Relaxed surfaces of Ge3TeSe2 (P-3m1)

Miller indices refer to the conventional cell with roughly a = 3.8 Å, c = 23.8 Å. A slab's termination, or an adsorbate's site, needn't be the most stable one. Unless it was free, the lattice is the bulk crystal's, which may come from another functional.

A (0001) slab (6 Ge, 4 Se and 2 Te atoms), relaxed in r2SCAN+rVV10:
12
Lattice="3.8471 0 0 -1.9236 3.3317 0 0 0 34.8233" pbc="T T F"
Se 1.924 1.111 7.096
Ge 0 0 8.394
Ge 0 2.221 10.335
Se 1.924 1.111 11.641
Te 0 0 14.95
Ge 0 2.221 16.483
Ge 1.924 1.111 18.34
Te 0 0 19.873
Se 0 2.221 23.182
Ge 1.924 1.111 24.488
Ge 0 0 26.429
Se 0 2.221 27.727
